Relaxed structures: Pm-3n Nb3Pt(111) on P-3m1 PtTe2(0001)

1 cell of Nb3Pt(111) on 3 of PtTe2(0001), with [1-10] along [1-100]; the film is strained by −4.0% and −4.0% in the plane and +5.2% along its normal. The learned potential PET-MAD placed the film on the substrate, for up to three pairs of terminations. DFT then relaxed up to 6 Å on each side of the interface, with the rest of the substrate held and the rest of the film rigid, and the same atoms of each slab alone.

The interface (24 Nb, 17 Pt and 18 Te atoms), relaxed in r2SCAN+rVV10:
59
Lattice="0 7.0017 0 -6.0636 -3.5008 0 0 0 40.32" pbc="T T F"
Te -2.026 1.163 6.893
Te -4.047 4.663 6.893
Te -0.004 4.663 6.893
Pt -4.046 -0.005 8.276
Pt -2.025 3.496 8.276
Pt -0.003 6.997 8.276
Te -4.047 2.33 9.634
Te -0.004 2.33 9.634
Te -2.026 5.831 9.634
Te -4.042 -2.334 12.284
Te -2.021 1.167 12.284
Te 0 4.668 12.284
Pt -4.042 0 13.647
Pt 0 0 13.647
Pt -2.021 3.501 13.647
Te -2.021 -1.167 15.009
Te -4.042 2.334 15.009
Te 0 2.334 15.009
Te -5.927 1.225 17.539
Te -2.144 1.256 17.538
Te -4.064 4.529 17.537
Pt -4.072 -0.044 18.849
Pt -0.03 0.052 18.833
Pt -1.97 3.503 18.832
Te -2.019 5.834 20.02
Te -0.007 2.334 20.425
Te -4.043 2.33 21.288
Nb -3.66 -0.432 22.119
Nb -0.559 -0.125 22.121
Nb -1.848 4.05 22.12
Pt -6.063 -1.169 23.175
Nb -2.598 1.428 23.691
Nb -5.546 1.528 23.691
Nb -3.982 4.032 23.694
Pt -2.02 5.834 24.394
Nb -6.043 -2.937 25.268
Nb -4.545 -0.267 25.274
Nb -1.539 3.198 25.274
Pt -4.042 2.331 26.048
Nb -2.021 0.535 26.797
Nb -3.503 4.976 26.794
Nb -0.542 4.978 26.795
Pt -0.002 2.329 27.616
Nb -4.044 0.59 28.365
Nb -5.548 3.201 28.368
Nb -2.539 3.198 28.365
Pt -2.024 5.83 29.146
Nb -4.543 -2.01 29.941
Nb -1.494 1.428 29.939
Nb -0.035 4.072 29.938
Pt -4.042 2.332 30.651
Nb -3.528 -0.211 31.472
Nb -2.105 4.05 31.471
Nb -0.442 6.651 31.476
Pt -0.006 2.328 32.183
Nb -5.473 1.34 33.009
Nb -2.476 1.592 33.013
Nb -4.186 4.063 33.014
Pt -2.031 -1.172 33.492

The strained slab of Pm-3n Nb3Pt(111) alone (24 Nb and 8 Pt atoms), relaxed in r2SCAN+rVV10:
32
Lattice="0 7.0017 0 -6.0636 -3.5008 0 0 0 25.6" pbc="T T F"
Nb -3.512 -0.564 7.177
Nb -0.734 -0.168 7.174
Nb -1.787 4.239 7.17
Pt -6.059 -1.161 7.894
Nb -5.519 1.491 8.568
Nb -2.553 1.462 8.57
Nb -4.017 4.045 8.568
Pt -2.006 5.831 9.526
Nb -6.056 -2.906 10.164
Nb -4.538 -0.298 10.161
Nb -1.496 3.212 10.165
Pt -4.031 2.338 10.95
Nb -2.006 0.599 11.734
Nb -0.477 4.947 11.733
Nb -3.543 4.954 11.739
Pt -6.054 -1.168 12.531
Nb -4.032 0.593 13.28
Nb -5.537 3.205 13.283
Nb -2.527 3.202 13.28
Pt -2.012 5.834 14.061
Nb -4.531 -2.007 14.855
Nb -1.482 1.432 14.853
Nb -0.023 4.076 14.853
Pt -4.031 2.335 15.566
Nb -3.517 -0.207 16.387
Nb -2.093 4.053 16.386
Nb -0.43 6.655 16.391
Pt -6.058 -1.169 17.098
Nb -5.461 1.343 17.924
Nb -2.465 1.595 17.927
Nb -4.175 4.067 17.928
Pt -2.019 5.834 18.406

The interface (24 Nb, 17 Pt and 18 Te atoms), relaxed in r2SCAN+rVV10:
59
Lattice="0 7.0017 0 -6.0636 -3.5008 0 0 0 40.32" pbc="T T F"
Te -2.026 1.163 7.072
Te -4.047 4.663 7.072
Te -0.004 4.663 7.072
Pt -4.046 -0.005 8.454
Pt -2.025 3.496 8.454
Pt -0.003 6.997 8.454
Te -4.047 2.33 9.813
Te -0.004 2.33 9.813
Te -2.026 5.831 9.813
Te -4.042 -2.334 12.462
Te -2.021 1.167 12.462
Te 0 4.668 12.462
Pt -4.042 0 13.825
Pt 0 0 13.825
Pt -2.021 3.501 13.825
Te -2.021 -1.167 15.188
Te -4.042 2.334 15.188
Te 0 2.334 15.188
Te -2.021 1.174 17.601
Te -4.041 -2.328 17.711
Te -0.002 4.677 17.705
Pt -4.053 0.035 18.999
Pt -1.996 3.505 18.999
Pt -0.014 6.988 19
Te -1.995 -1.082 20.52
Te -3.993 2.289 20.521
Te -0.073 2.333 20.519
Pt -2.021 1.185 22.145
Nb -4.634 0.195 22.495
Nb -5.923 2.916 22.492
Nb -1.569 3.94 22.498
Pt -4.044 -2.315 23.484
Nb -1.964 -0.591 24.156
Nb -3.584 2.025 24.158
Nb -0.513 2.122 24.157
Pt -6.062 1.185 24.836
Nb -5.575 -3.181 25.678
Nb -4.02 -0.553 25.678
Nb -2.526 3.792 25.684
Pt -2.018 1.187 26.453
Nb -6.059 -0.531 27.231
Nb -4.573 2.043 27.23
Nb -1.48 5.548 27.232
Pt -4.037 -2.315 28.03
Nb -3.53 0.31 28.785
Nb -0.499 0.312 28.784
Nb -2.02 2.935 28.788
Pt -6.058 1.187 29.543
Nb -5.536 -1.419 30.367
Nb -4.065 2.945 30.369
Nb -2.51 5.536 30.366
Pt -2.019 1.183 31.009
Nb -4.554 0.387 31.925
Nb -1.444 3.784 31.927
Nb -0.052 6.397 31.927
Pt -4.035 -2.308 32.639
Nb -2.215 -0.452 33.347
Nb -0.497 1.837 33.342
Nb -3.343 2.184 33.342

The strained slab of Pm-3n Nb3Pt(111) alone (24 Nb and 8 Pt atoms), relaxed in r2SCAN+rVV10:
32
Lattice="0 7.0017 0 -6.0636 -3.5008 0 0 0 25.6" pbc="T T F"
Pt -2.013 1.2 7.208
Nb -4.664 0.203 7.659
Nb -5.898 2.907 7.669
Nb -1.551 3.981 7.66
Pt -4.032 -2.3 8.484
Nb -1.951 -0.6 9.185
Nb -3.606 2.037 9.182
Nb -0.494 2.153 9.189
Pt -6.058 1.198 9.972
Nb -5.552 -3.16 10.73
Nb -4.02 -0.563 10.734
Nb -2.539 3.816 10.732
Pt -2.013 1.199 11.484
Nb -6.058 -0.538 12.3
Nb -4.552 2.063 12.296
Nb -1.491 5.566 12.297
Pt -4.033 -2.305 13.088
Nb -3.526 0.319 13.843
Nb -0.495 0.322 13.843
Nb -2.016 2.945 13.846
Pt -6.054 1.196 14.601
Nb -5.532 -1.409 15.425
Nb -4.061 2.954 15.428
Nb -2.506 5.545 15.424
Pt -2.015 1.193 16.068
Nb -4.55 0.396 16.983
Nb -1.44 3.793 16.985
Nb -0.048 6.406 16.985
Pt -4.031 -2.299 17.698
Nb -2.211 -0.442 18.405
Nb -0.493 1.846 18.4
Nb -3.339 2.193 18.401
